Relaxed point defects in In4S3Se (P3m1)

Each is one defect in a periodic cell, named by the atoms that it adds and removes. Nearby atoms may have rearranged, and its site needn't be the most stable one. Unless it was free, the lattice is the bulk crystal's, which may come from another functional.

One In vacancy (In27S21Se7, charge +1), relaxed in r2SCAN+rVV10:
55
Lattice="7.8122 6.7656 0 -1.9531 10.1484 0 0 0 16.4589" pbc="T T T"
In -0.006 2.412 1.099
S 0.181 11.349 1.325
S 0.041 4.839 1.385
S 3.967 4.76 1.448
S 4.054 11.372 1.434
S 5.76 7.908 1.501
S 1.911 8.09 1.888
S 5.961 14.866 1.878
In 2.094 12.622 2.45
In 2.009 5.682 2.807
In 3.996 9.228 2.821
In 5.897 12.456 2.807
In 5.836 5.755 2.904
In 0.024 9.384 2.89
S -0.077 10.595 5.12
In 2.023 12.255 5.188
In 1.792 5.345 5.563
In 4.079 8.903 5.592
In 5.913 12.163 5.581
In 5.7 5.638 5.687
S -0.061 4.242 6.634
S 3.781 4.187 6.595
S 3.787 11.19 6.608
S 2.107 7.638 6.669
S 5.876 7.781 6.77
In -0.032 8.771 6.817
S 5.627 14.411 6.753
S -0.015 9.077 9.504
S 0.01 2.252 9.57
S 1.939 5.636 9.568
S 5.821 5.634 9.562
S 3.899 9.061 9.566
S 1.928 12.393 9.588
S 5.838 12.383 9.587
In -0.007 4.509 10.704
In 3.887 4.507 10.725
In 1.988 7.887 10.686
In 5.852 7.901 10.672
In 5.802 14.642 10.684
In 3.883 11.282 10.759
In -0.014 11.355 10.78
In 3.924 4.54 13.511
In 0.014 4.648 13.494
In 1.94 7.942 13.497
In 5.769 7.883 13.479
In 3.924 11.31 13.54
In 5.879 14.718 13.483
In 0.082 11.245 13.58
Se -0.021 2.306 14.775
Se 1.98 5.693 14.844
Se 5.883 5.666 14.847
Se 5.861 12.474 14.849
Se -0.003 9.013 14.897
Se 3.883 9.047 14.865
Se 1.973 12.459 14.883

One In vacancy (In27S21Se7, charge +3), relaxed in r2SCAN+rVV10:
55
Lattice="7.8122 6.7656 0 -1.9531 10.1484 0 0 0 16.4589" pbc="T T T"
In 0.033 2.597 1.05
S 0.039 5.029 1.32
S 4.028 11.596 1.326
S 5.768 8.087 1.401
S 0.19 11.531 1.458
S 4.054 4.979 1.758
S 1.775 8.171 1.778
S 5.871 15.012 2.254
In 3.874 9.389 2.515
In 2.149 12.755 2.568
In 1.919 5.842 2.844
In 5.891 12.46 2.814
In 5.873 6.169 3.013
In 0.046 9.527 2.973
In 3.846 8.85 5.238
S 5.881 7.195 5.305
S 0.074 10.585 5.273
In 2.187 12.134 5.261
In 6.001 11.909 5.53
In 1.801 5.29 5.553
S 0.029 4.057 6.62
S 3.926 10.961 6.632
S 3.666 3.989 6.726
S 2.294 7.535 6.714
S 5.891 14.23 6.676
In 5.72 5.308 6.898
In 0.162 8.745 6.927
S -0.034 2.217 9.538
S 1.9 5.644 9.531
S 5.793 5.685 9.49
S 0.004 9.054 9.519
S 5.781 12.347 9.545
S 3.897 9.019 9.561
S 1.915 12.35 9.578
In 5.816 14.589 10.638
In -0.044 4.494 10.655
In 3.809 4.469 10.682
In 2.004 7.855 10.737
In 5.839 7.988 10.774
In 3.856 11.248 10.775
In -0.051 11.354 10.779
In -0.005 4.66 13.443
In 3.905 4.553 13.476
In 1.905 7.944 13.537
In 3.893 11.312 13.546
In 5.83 14.738 13.452
In 5.735 7.881 13.58
In 0.055 11.256 13.574
Se -0.031 2.342 14.769
Se 1.96 5.67 14.822
Se 5.852 12.489 14.794
Se 5.847 5.637 14.86
Se -0.062 9.025 14.883
Se 3.835 9.071 14.897
Se 1.941 12.483 14.856

One In vacancy (In27S21Se7, charge -1), relaxed in r2SCAN+rVV10:
55
Lattice="7.8122 6.7656 0 -1.9531 10.1484 0 0 0 16.4589" pbc="T T T"
S 0.026 11.294 1.426
S 0.014 4.486 1.489
S 3.928 4.484 1.498
S 1.994 7.871 1.464
S 5.9 7.884 1.481
S 3.907 11.266 1.488
S 5.872 14.634 1.463
In 0.039 2.233 2.644
In 1.968 5.623 2.636
In 5.885 5.623 2.632
In 0.024 9.028 2.555
In 3.933 9.005 2.63
In 5.868 12.387 2.634
In 1.953 12.381 2.655
In 0.042 2.243 5.446
In 1.969 5.639 5.444
In 5.884 5.637 5.438
In 0.028 9.041 5.363
In 3.926 9.023 5.437
In 5.888 12.408 5.44
In 1.953 12.396 5.455
S 0.025 4.5 6.593
S 3.928 4.51 6.592
S 1.956 7.908 6.561
S 5.887 7.898 6.583
S 0.023 11.248 6.611
S 3.929 11.284 6.583
S 5.914 14.679 6.555
S 5.879 5.677 9.494
S 1.901 5.82 9.519
S 3.847 9.068 9.479
S 5.847 12.568 9.463
S 0.13 2.296 9.932
S 1.767 12.406 9.892
S -0.035 9.372 10.256
In 3.95 11.333 10.616
In -0.046 4.704 10.708
In 3.871 4.67 10.662
In 5.789 7.935 10.666
In 2.016 7.968 10.905
In 5.754 14.698 10.884
In -0.023 11.524 11.688
In 3.854 4.474 13.433
In 5.754 7.737 13.434
In 3.997 11.155 13.377
In -0.043 4.518 13.487
In 1.923 7.845 13.704
In 5.868 14.584 13.675
Se 1.599 12.04 13.922
Se 0.303 1.952 13.969
Se -0.036 9.101 14.765
Se 1.934 5.487 14.919
Se 5.756 5.531 14.898
Se 3.983 9 14.896
Se 5.792 12.261 14.931

One In vacancy (In27S21Se7, charge -3), relaxed in r2SCAN+rVV10:
55
Lattice="7.8122 6.7656 0 -1.9531 10.1484 0 0 0 16.4589" pbc="T T T"
S 0.051 4.483 1.449
S 3.953 4.478 1.439
S 5.916 7.87 1.449
S 0.054 11.254 1.422
S 5.916 14.642 1.447
S 2.003 7.873 1.454
S 3.951 11.259 1.462
In 0.059 2.227 2.591
In 2.003 5.613 2.598
In 5.902 5.609 2.596
In 0.047 9.012 2.593
In 3.959 8.997 2.6
In 1.987 12.38 2.6
In 5.911 12.386 2.6
In 0.056 2.223 5.413
In 2 5.614 5.416
In 5.903 5.61 5.415
In 0.046 9.014 5.414
In 3.958 8.998 5.413
In 1.988 12.377 5.42
In 5.909 12.383 5.415
S 0.049 4.478 6.558
S 3.954 4.482 6.569
S 2.002 7.876 6.555
S 5.913 7.87 6.561
S 0.05 11.254 6.588
S 3.953 11.255 6.556
S 5.916 14.64 6.561
S 5.811 12.439 9.547
S 1.914 5.64 9.583
S 5.817 5.693 9.576
S 3.819 9.043 9.579
S -0.031 2.28 9.66
S -0.065 9.081 9.673
S 1.864 12.399 9.706
In -0.067 4.508 10.735
In 3.886 4.506 10.737
In 1.849 7.916 10.739
In 5.828 7.97 10.734
In 3.851 11.328 10.727
In 5.838 14.692 10.735
In -0.054 11.3 11.842
In -0.053 4.481 13.549
In 3.858 4.479 13.532
In 5.857 7.941 13.536
In 1.85 7.951 13.541
In 3.832 11.331 13.531
In 5.858 14.698 13.544
Se 1.726 12.307 14.607
Se 0.093 2.191 14.68
Se -0.065 9.215 14.679
Se 1.908 5.666 14.854
Se 5.797 5.657 14.855
Se 3.853 9.044 14.85
Se 5.808 12.427 14.881

One In vacancy (In27S21Se7, charge +2, atomic moments summing to 0.6 μB), relaxed in r2SCAN+rVV10:
55
Lattice="7.8122 6.7656 0 -1.9531 10.1484 0 0 0 16.4589" pbc="T T T"
In 0.046 2.635 1.039
S 0.033 5.083 1.332
S 4.035 11.603 1.304
S 5.76 8.13 1.39
S 0.197 11.534 1.47
S 4.026 4.95 1.718
S 1.783 8.161 1.777
S 5.857 15.001 2.242
In 3.865 9.407 2.519
In 2.162 12.745 2.567
In 1.924 5.838 2.849
In 5.878 12.458 2.819
In 5.85 6.178 2.95
In 0.039 9.52 2.965
In 3.861 8.847 5.233
S 5.868 7.183 5.252
S 0.087 10.584 5.266
In 2.191 12.121 5.254
In 5.988 11.912 5.53
In 1.807 5.267 5.553
S 0.016 4.052 6.618
S 3.925 10.95 6.643
S 5.878 14.238 6.62
S 3.639 3.944 6.726
S 2.322 7.516 6.705
In 5.691 5.321 6.892
In 0.17 8.729 6.915
S 1.92 5.652 9.54
S 5.799 5.685 9.511
S 0.011 9.052 9.525
S 5.772 12.371 9.546
S -0.031 2.222 9.559
S 3.91 9.026 9.582
S 1.915 12.365 9.598
In -0.046 4.514 10.64
In 3.821 4.481 10.71
In 2.006 7.867 10.744
In 5.823 14.608 10.662
In 5.847 7.962 10.79
In -0.045 11.34 10.788
In 3.861 11.258 10.782
In -0.002 4.654 13.426
In 3.9 4.54 13.498
In 1.9 7.942 13.541
In 5.83 14.722 13.474
In 5.746 7.887 13.582
In 0.054 11.264 13.573
In 3.899 11.309 13.555
Se -0.025 2.347 14.762
Se 1.951 5.665 14.828
Se 5.864 12.467 14.812
Se 5.844 5.64 14.871
Se -0.064 9.031 14.892
Se 3.831 9.064 14.9
Se 1.947 12.467 14.876

One In vacancy (In27S21Se7, charge -2, atomic moments summing to 0.7 μB), relaxed in r2SCAN+rVV10:
55
Lattice="7.8122 6.7656 0 -1.9531 10.1484 0 0 0 16.4589" pbc="T T T"
S 0.048 11.255 1.411
S 0.044 4.479 1.463
S 3.948 4.482 1.459
S 1.998 7.872 1.469
S 5.912 7.871 1.465
S 3.944 11.264 1.483
S 5.922 14.645 1.466
In 0.061 2.221 2.602
In 1.993 5.612 2.616
In 5.903 5.609 2.613
In 0.051 9.024 2.606
In 3.953 8.998 2.615
In 1.972 12.379 2.609
In 5.909 12.387 2.618
In 0.062 2.212 5.406
In 1.991 5.612 5.427
In 5.907 5.612 5.426
In 0.045 9.028 5.408
In 3.953 9.001 5.419
In 1.972 12.373 5.411
In 5.905 12.385 5.423
S 0.039 4.462 6.558
S 3.952 4.474 6.564
S 1.991 7.882 6.554
S 5.915 7.878 6.563
S 0.046 11.255 6.605
S 3.94 11.264 6.551
S 5.926 14.646 6.564
S 1.902 5.666 9.524
S 5.811 5.662 9.519
S 3.862 9.054 9.514
S 5.814 12.431 9.471
S 0.103 2.205 9.967
S -0.068 9.224 9.979
S 1.761 12.325 9.964
In -0.064 4.58 10.726
In 3.866 4.557 10.726
In 1.93 7.908 10.735
In 5.786 7.91 10.732
In 3.908 11.297 10.716
In 5.779 14.644 10.727
In -0.043 11.295 11.995
In -0.059 4.585 13.514
In 3.847 4.555 13.504
In 1.933 7.909 13.516
In 5.782 7.899 13.511
In 3.919 11.286 13.495
In 5.772 14.636 13.51
Se -0.075 9.304 14.348
Se 1.689 12.264 14.335
Se 0.172 2.161 14.359
Se 5.791 5.647 14.887
Se 1.899 5.672 14.896
Se 3.866 9.055 14.893
Se 5.808 12.425 14.928

One Se vacancy (In28S21Se6, charge +2), relaxed in r2SCAN+rVV10:
55
Lattice="7.8122 6.7656 0 -1.9531 10.1484 0 0 0 16.4589" pbc="T T T"
S 0.022 4.49 1.488
S 3.932 4.505 1.488
S 1.979 7.887 1.481
S 5.896 7.895 1.484
S 0.014 11.276 1.485
S 3.929 11.267 1.477
S 5.886 14.651 1.48
In 1.969 5.632 2.647
In 5.886 5.638 2.645
In 0.023 9.019 2.644
In 3.932 9.012 2.644
In 1.971 12.395 2.646
In 5.879 12.393 2.644
In 0.021 2.248 2.67
In 1.98 5.634 5.447
In 5.883 5.627 5.444
In 0.023 9.01 5.444
In 3.924 9.015 5.444
In 1.978 12.398 5.446
In 5.878 12.4 5.444
In 0.024 2.25 5.464
S 0.026 4.513 6.606
S 3.932 4.503 6.6
S 1.977 7.886 6.6
S 5.878 7.882 6.604
S 0.031 11.264 6.606
S 3.932 11.269 6.599
S 5.886 14.651 6.6
S -0.023 2.265 9.491
S 5.842 5.599 9.581
S 1.974 5.686 9.577
S -0.028 8.97 9.602
S 3.824 9.05 9.593
S 1.964 12.437 9.585
S 5.783 12.431 9.583
In -0.019 4.532 10.526
In 5.826 7.899 10.531
In -0.018 11.277 10.546
In 3.882 4.525 10.763
In 1.925 7.896 10.806
In 3.879 11.282 10.775
In 5.829 14.659 10.784
In -0.032 4.805 13.342
In 5.594 7.753 13.347
In 0.244 11.155 13.362
In 3.871 4.528 13.57
In 1.913 7.889 13.645
In 3.899 11.271 13.582
In 5.829 14.67 13.592
Se 1.861 5.57 14.935
Se 5.848 5.704 14.919
Se 3.946 8.996 14.927
Se -0.059 9.114 14.938
Se 5.878 12.348 14.925
Se 1.888 12.424 14.915

One Se vacancy (In28S21Se6, charge -2), loosely relaxed in r2SCAN+rVV10:
55
Lattice="7.8122 6.7656 0 -1.9531 10.1484 0 0 0 16.4589" pbc="T T T"
S 5.87 14.662 1.449
S 0.007 4.482 1.476
S 3.929 4.53 1.463
S 1.957 7.89 1.452
S 5.9 7.913 1.474
S -0.008 11.297 1.469
S 3.915 11.275 1.45
In 1.959 5.637 2.604
In 5.883 5.648 2.617
In 0.004 9.026 2.604
In 3.914 9.021 2.59
In 1.963 12.415 2.601
In 5.864 12.406 2.599
In 0.013 2.257 2.688
In 1.967 5.633 5.406
In 5.873 5.631 5.423
In 0.013 9.014 5.413
In 3.924 9.012 5.392
In 1.97 12.399 5.411
In 5.875 12.401 5.404
In 0.019 2.253 5.488
S 1.979 7.888 6.546
S 3.931 11.263 6.544
S 0.018 4.531 6.578
S 3.916 4.507 6.558
S 5.858 7.884 6.576
S 0.039 11.26 6.577
S 5.876 14.647 6.562
S 0.023 8.914 9.496
S 2.052 12.43 9.525
S 0.107 2.164 9.557
S 1.984 5.578 9.59
S 5.907 5.604 9.553
S 3.923 8.983 9.635
S 5.907 12.326 9.66
In 3.967 4.495 10.746
In 1.943 7.84 10.731
In 5.905 14.626 10.739
In 0.074 4.372 10.831
In 5.964 7.853 10.798
In 3.902 11.25 10.79
In 0.175 11.172 10.856
In 1.749 7.818 13.525
In 5.814 14.722 13.544
In -0.226 3.954 13.609
In 3.904 4.65 13.558
In 6 8.368 13.584
In 3.788 11.272 13.594
In 1.661 1.488 13.694
Se 1.718 5.47 14.781
Se 5.882 5.944 14.778
Se 3.696 8.959 14.849
Se -0.07 9.16 14.829
Se 5.813 12.44 14.823
Se 1.974 12.563 14.917

One Se vacancy (In28S21Se6, charge -4), relaxed in r2SCAN+rVV10:
55
Lattice="7.8122 6.7656 0 -1.9531 10.1484 0 0 0 16.4589" pbc="T T T"
S 5.983 8.292 1
S 0.045 4.63 1.494
S 3.94 4.566 1.452
S 2.005 7.951 1.501
S 0.027 11.327 1.475
S 3.912 11.405 1.496
S 5.846 14.76 1.488
In -0.036 2.311 2.542
In 4.084 9.062 2.466
In 2.032 5.679 2.64
In 5.827 6.047 2.632
In -0.004 9.065 2.617
In 5.865 12.543 2.649
In 1.971 12.524 2.66
In -0.026 2.096 5.345
In 4.109 8.861 5.267
In 1.976 5.532 5.437
In 0.073 8.936 5.41
In 1.995 12.398 5.444
In 5.878 12.425 5.429
In 3.99 15.183 5.385
S 5.929 7.609 6.443
S -0.012 4.363 6.492
S 2.117 7.857 6.451
S 3.957 11.148 6.466
S 0.02 11.199 6.509
S 3.729 4.379 6.758
S 6.221 14.507 6.799
S 1.975 5.665 9.53
S 0.089 2.303 9.637
S 5.88 5.709 9.642
S 0.01 9.043 9.614
S 2.011 12.418 9.557
S 5.797 12.406 9.618
S 3.953 9.019 9.71
In 3.913 4.524 10.703
In 1.945 7.878 10.743
In 0.017 4.586 10.821
In 3.877 11.29 10.836
In 5.873 14.67 10.757
In 5.994 7.954 10.925
In 0.098 11.306 10.929
In 3.833 4.548 13.515
In 1.834 7.728 13.514
In -0.432 4.252 13.601
In 3.67 11.226 13.63
In 5.758 14.717 13.555
In 6.373 8.342 13.694
In -0.481 11.277 13.761
Se 3.842 8.88 14.747
Se 1.699 5.421 14.785
Se 5.772 5.836 14.771
Se -0.017 8.89 14.903
Se 1.718 12.456 14.864
Se 5.606 12.495 14.903

One S vacancy (In28S20Se7, charge +2), relaxed in r2SCAN+rVV10:
55
Lattice="7.8122 6.7656 0 -1.9531 10.1484 0 0 0 16.4589" pbc="T T T"
S 0.023 4.511 1.462
S 3.93 4.501 1.475
S 1.98 7.885 1.468
S 5.877 7.88 1.457
S 0.034 11.262 1.458
S 3.932 11.264 1.463
S 5.886 14.652 1.468
In 0.023 2.246 2.601
In 1.974 5.633 2.633
In 5.882 5.629 2.629
In 0.024 9.012 2.629
In 3.927 9.012 2.627
In 1.979 12.392 2.628
In 5.876 12.397 2.626
In 0.023 2.245 5.39
In 1.969 5.621 5.433
In 5.886 5.635 5.429
In 0.022 9.017 5.43
In 3.934 9.005 5.428
In 1.969 12.393 5.428
In 5.885 12.386 5.427
S 0.024 4.477 6.586
S 3.934 4.502 6.583
S 1.977 7.881 6.582
S 5.903 7.894 6.582
S 0.01 11.276 6.583
S 3.929 11.264 6.582
S 5.886 14.644 6.583
S 1.884 5.6 9.513
S 5.795 5.68 9.533
S 3.92 9.004 9.513
S -0.045 9.085 9.513
S 1.933 12.391 9.524
S 5.883 12.421 9.523
In 1.919 7.892 10.62
In 3.851 4.48 10.695
In 3.942 11.276 10.668
In 5.806 14.718 10.678
In -0.029 4.852 10.92
In 5.559 7.745 10.913
In 0.27 11.139 10.897
In 3.878 4.513 13.497
In 1.926 7.894 13.453
In 3.882 11.277 13.471
In 5.82 14.665 13.479
In -0.02 4.521 13.724
In 5.826 7.9 13.722
In -0.029 11.272 13.704
Se -0.032 8.956 14.846
Se 5.832 5.592 14.871
Se 1.978 5.684 14.867
Se 3.814 9.056 14.855
Se 1.965 12.428 14.856
Se 5.776 12.432 14.857
Se -0.026 2.26 14.969

One S vacancy (In28S20Se7, charge -2), relaxed in r2SCAN+rVV10:
55
Lattice="7.8122 6.7656 0 -1.9531 10.1484 0 0 0 16.4589" pbc="T T T"
S -0.03 4.563 1.419
S 5.782 7.867 1.393
S 5.819 14.698 1.436
S 3.86 4.483 1.485
S 1.937 7.928 1.497
S -0.114 11.305 1.46
S 3.867 11.311 1.535
In 1.904 5.651 2.63
In 5.808 5.653 2.617
In 5.862 12.455 2.621
In 3.918 9.025 2.652
In -0.054 9.073 2.702
In 1.817 12.378 2.73
In -0.151 2.305 2.813
In 2.022 5.539 5.435
In 5.876 5.575 5.438
In 5.979 12.551 5.418
In 4.068 9.034 5.459
In 0.364 9.335 5.516
In 1.66 11.934 5.532
In 0.394 2.14 5.74
S 3.928 4.253 6.503
S 4.029 11.34 6.509
S 6.056 14.865 6.516
S 0.01 4.611 6.608
S 2.135 7.784 6.566
S 5.92 7.803 6.604
S 0.007 2.243 9.564
S 1.943 5.643 9.571
S 5.84 5.627 9.564
S 3.898 9.031 9.562
S -0.005 9.05 9.577
S 1.911 12.389 9.577
S 5.844 12.416 9.564
In -0.013 4.509 10.703
In 3.891 4.506 10.716
In 1.95 7.902 10.71
In 5.851 7.89 10.703
In 3.893 11.284 10.709
In 5.853 14.667 10.713
In -0.015 11.279 10.783
In -0.022 4.506 13.505
In 3.889 4.511 13.514
In 1.93 7.899 13.508
In 5.836 7.896 13.507
In 3.878 11.282 13.505
In 5.839 14.663 13.511
In -0.03 11.281 13.575
Se 1.927 5.641 14.839
Se 5.836 5.641 14.847
Se 3.877 9.028 14.841
Se 5.831 12.403 14.839
Se -0.047 2.267 14.869
Se -0.025 9.006 14.866
Se 1.938 12.413 14.87

One S vacancy (In28S20Se7, charge -4), relaxed in r2SCAN+rVV10:
55
Lattice="7.8122 6.7656 0 -1.9531 10.1484 0 0 0 16.4589" pbc="T T T"
S 0.067 4.725 1.444
S 2.225 7.801 1.44
S 6.112 7.928 1.484
S 6.064 14.811 1.511
S 4.084 4.477 1.583
S 4.025 11.342 1.587
In 1.341 11.92 2.099
In 0.444 2.364 2.425
In 0.372 9.225 2.502
In 2.118 5.605 2.625
In 6.005 5.689 2.642
In 4.125 9.052 2.572
In 5.967 12.552 2.645
In 1.85 12.314 4.986
In -0.021 2.252 5.271
In 0.034 8.923 5.32
In 1.986 5.629 5.417
In 5.919 5.631 5.447
In 3.979 8.986 5.374
In 5.911 12.424 5.428
S 3.948 4.387 6.429
S 3.867 11.296 6.393
S -0.004 11.232 6.462
S 0.037 4.509 6.598
S 2.046 7.879 6.589
S 5.888 7.878 6.624
S 5.89 14.642 6.652
S 1.762 5.687 9.478
S 5.846 5.679 9.529
S 3.842 9.01 9.547
S 5.73 12.435 9.648
S -0.008 2.271 9.714
S -0.057 9.124 9.725
S 1.907 12.483 9.702
In 1.913 7.875 10.719
In 5.781 7.893 10.725
In -0.092 4.576 10.756
In 3.799 4.705 10.816
In 5.766 14.704 10.772
In 3.815 11.238 10.884
In 0.034 11.374 10.931
In 1.954 7.807 13.51
In 5.704 7.875 13.512
In 4.005 4.085 13.614
In -0.072 4.518 13.552
In 5.743 14.667 13.569
In 3.573 11.571 13.706
In 0.052 11.326 13.768
Se 1.996 5.531 14.789
Se -0.039 8.924 14.848
Se 3.803 9.099 14.82
Se -0.145 2.236 14.852
Se 5.753 5.651 14.904
Se 5.79 12.411 14.903
Se 1.654 12.226 15.649

One interstitial In atom (In29S21Se7, charge +3), relaxed in r2SCAN+rVV10:
57
Lattice="7.8122 6.7656 0 -1.9531 10.1484 0 0 0 16.4589" pbc="T T T"
S 3.925 11.27 1.42
S 0.038 4.457 1.465
S 3.964 4.551 1.477
S 1.918 7.907 1.469
S 5.983 7.837 1.613
S -0.084 11.207 1.589
S 5.879 14.789 1.604
In 1.967 5.641 2.64
In 3.848 9.042 2.619
In 5.893 12.332 2.605
In 2.018 12.448 2.609
In 0.032 2.341 2.859
In 5.8 5.601 2.87
In 0.092 8.976 2.865
In 1.97 5.636 5.446
In 3.938 9 5.447
In 1.942 12.393 5.438
In 5.885 12.423 5.432
In 0.023 2.283 5.632
In 5.853 5.617 5.642
In 0.042 9.005 5.641
S 3.927 11.279 6.521
S 3.868 4.461 6.636
S 0.009 4.58 6.634
S 2.038 7.861 6.642
S 5.856 7.909 6.667
S 0.05 11.288 6.678
S 5.881 14.613 6.673
S -0.022 2.296 9.52
S 5.812 5.641 9.511
S -0.011 9.014 9.526
S 3.842 9.069 9.526
S 1.983 12.439 9.538
S 5.831 12.357 9.536
S 1.93 5.644 9.601
In 5.815 7.919 10.571
In 0.005 11.301 10.574
In 5.827 14.638 10.581
In -0.029 4.514 10.705
In 3.902 4.522 10.7
In 1.935 7.917 10.689
In 3.888 11.285 10.741
In 5.773 7.945 13.347
In 0.051 11.31 13.343
In 5.812 14.58 13.353
In 3.792 4.441 13.52
In -0.037 4.654 13.522
In 2.06 7.846 13.504
In 3.886 11.278 13.542
Se -0.02 2.197 14.726
Se 5.883 5.684 14.747
Se -0.076 9.042 14.71
Se 1.934 5.649 14.924
Se 3.928 9.013 14.887
Se 1.892 12.372 14.886
Se 5.818 12.454 14.897
In 0.004 0.002 16.415

One interstitial In atom (In29S21Se7, charge -1), loosely relaxed in r2SCAN+rVV10:
57
Lattice="7.8122 6.7656 0 -1.9531 10.1484 0 0 0 16.4589" pbc="T T T"
In 2.162 10.431 0.231
S 4.851 10.755 1.027
S 5.898 14.569 1.533
S 4.013 4.257 1.616
S 0.236 4.483 1.623
S 5.779 7.642 1.634
S 1.988 7.871 1.686
S -0.254 11.206 1.689
In 5.941 12.294 2.613
In -0.209 2.237 2.726
In 3.97 9.126 2.73
In 5.885 5.441 2.776
In 2.183 5.489 2.787
In -0.057 8.947 2.779
In 2.062 12.012 2.779
In 5.776 12.402 5.418
In -0.059 2.274 5.505
In -0.057 9.042 5.549
In 3.878 9.109 5.504
In 1.768 12.547 5.532
In 5.803 5.617 5.565
In 1.995 5.662 5.557
S -0.043 4.566 6.599
S 1.939 7.949 6.646
S 3.843 11.348 6.642
S 5.8 7.911 6.657
S -0.128 11.26 6.734
S 5.829 14.614 6.661
S 3.885 4.609 6.858
S -0.024 2.381 9.525
S 1.856 5.734 9.522
S 5.852 5.739 9.486
S -0.056 9.117 9.538
S 5.842 12.473 9.531
S 3.884 9.093 9.565
S 1.909 12.489 9.563
In 3.869 4.65 10.592
In -0.043 4.596 10.734
In 1.898 7.984 10.653
In 5.874 7.968 10.665
In -0.056 11.369 10.681
In 3.888 11.366 10.656
In 5.809 14.73 10.665
In 3.875 4.743 13.371
In 1.889 7.973 13.423
In 5.95 7.958 13.449
In 3.933 11.408 13.426
In 5.799 14.767 13.444
In -0.014 4.599 13.528
In -0.055 11.393 13.466
Se 3.908 9.086 14.668
Se 1.939 12.606 14.675
Se 5.815 5.729 14.816
Se 1.937 5.765 14.825
Se -0.04 9.125 14.79
Se 5.841 12.535 14.811
Se -0.007 2.355 14.888

One interstitial In atom (In29S21Se7, charge -3), loosely relaxed in r2SCAN+rVV10:
57
Lattice="7.8122 6.7656 0 -1.9531 10.1484 0 0 0 16.4589" pbc="T T T"
S 3.847 4.817 1.17
S 3.924 11.329 1.337
S 0.009 4.591 1.416
S 5.84 7.941 1.401
S 1.871 7.989 1.424
S 5.819 14.738 1.41
S -0.015 11.399 1.51
In 5.768 5.67 2.546
In 3.863 9.115 2.503
In 5.833 12.47 2.506
In -0.07 2.342 2.575
In 1.974 5.718 2.564
In -0.048 9.14 2.586
In 2.04 12.731 2.575
In -0.434 2.258 5.33
In 5.68 5.45 5.338
In -0.206 9.03 5.327
In 3.688 9.059 5.257
In 1.832 11.776 5.258
In 5.94 12.408 5.27
In 2.015 5.463 5.353
S 3.843 4.142 6.428
S 5.508 7.732 6.436
S 1.783 7.828 6.419
S 0.016 4.496 6.483
S -0.654 11.169 6.517
S 5.723 14.574 6.501
S 4.31 11.118 6.569
In 1.809 10.528 7.983
S 3.631 9.113 9.426
S 0.377 2.384 9.532
S 2.073 5.712 9.623
S 5.901 5.952 9.69
S 5.955 12.536 9.667
S -0.031 9.122 9.844
S 2.203 12.515 9.966
In 0.101 4.575 10.738
In 1.971 7.915 10.826
In 5.986 8.467 10.78
In 4.062 4.752 10.872
In 4.281 11.101 10.895
In 5.733 14.809 10.869
In 0.108 11.431 10.972
In 0.057 4.454 13.513
In 6.145 7.631 13.505
In 2.064 7.878 13.587
In 3.997 11.187 13.626
In 5.857 14.646 13.635
In 4.031 4.553 13.659
In 0.031 11.308 13.72
Se 4.081 8.89 14.849
Se 1.977 5.618 14.884
Se 0.074 8.984 14.9
Se 2.053 12.398 14.937
Se 5.961 12.355 14.901
Se 0.049 2.3 15.006
Se 5.94 5.503 15.147

One interstitial In atom (In29S21Se7, charge +2, atomic moments summing to 0.7 μB), relaxed in r2SCAN+rVV10:
57
Lattice="7.8122 6.7656 0 -1.9531 10.1484 0 0 0 16.4589" pbc="T T T"
S 0.027 4.506 1.49
S 3.946 4.469 1.519
S 5.844 7.898 1.51
S 5.909 14.677 1.514
S 1.975 7.939 1.647
S 0.063 11.246 1.667
S 3.891 11.238 1.654
In -0.059 2.28 2.696
In 1.988 5.559 2.693
In 5.887 5.634 2.676
In 5.945 12.442 2.694
In -0.044 8.974 2.856
In 3.987 8.968 2.854
In 1.984 12.471 2.859
In 0.018 2.262 5.503
In 1.979 5.644 5.501
In 5.883 5.644 5.479
In 5.879 12.411 5.5
In 0.008 9.017 5.626
In 3.943 9.01 5.626
In 1.978 12.429 5.628
S 0.026 4.519 6.619
S 3.934 4.563 6.669
S 1.975 7.867 6.692
S 5.923 7.872 6.673
S 0.002 11.297 6.683
S 3.956 11.288 6.686
S 5.845 14.643 6.668
S -0.047 2.344 9.523
S 1.904 5.661 9.524
S 5.829 5.692 9.54
S -0.049 9.079 9.523
S 3.892 9.067 9.53
S 1.927 12.481 9.524
S 5.869 12.464 9.519
In 1.919 7.93 10.597
In -0.042 11.35 10.611
In 3.9 11.347 10.601
In -0.03 4.567 10.728
In 3.872 4.578 10.665
In 5.849 7.948 10.659
In 5.828 14.705 10.663
In 1.908 7.884 13.363
In -0.069 11.382 13.382
In 3.942 11.376 13.368
In -0.03 4.568 13.526
In 3.866 4.696 13.462
In 5.975 7.894 13.453
In 5.733 14.646 13.461
Se -0.035 9.087 14.707
Se 3.89 9.07 14.665
Se 1.933 12.47 14.716
Se 0.008 2.306 14.869
Se 1.913 5.732 14.86
Se 5.83 5.697 14.871
Se 5.807 12.444 14.865
In 1.967 10.17 16.415
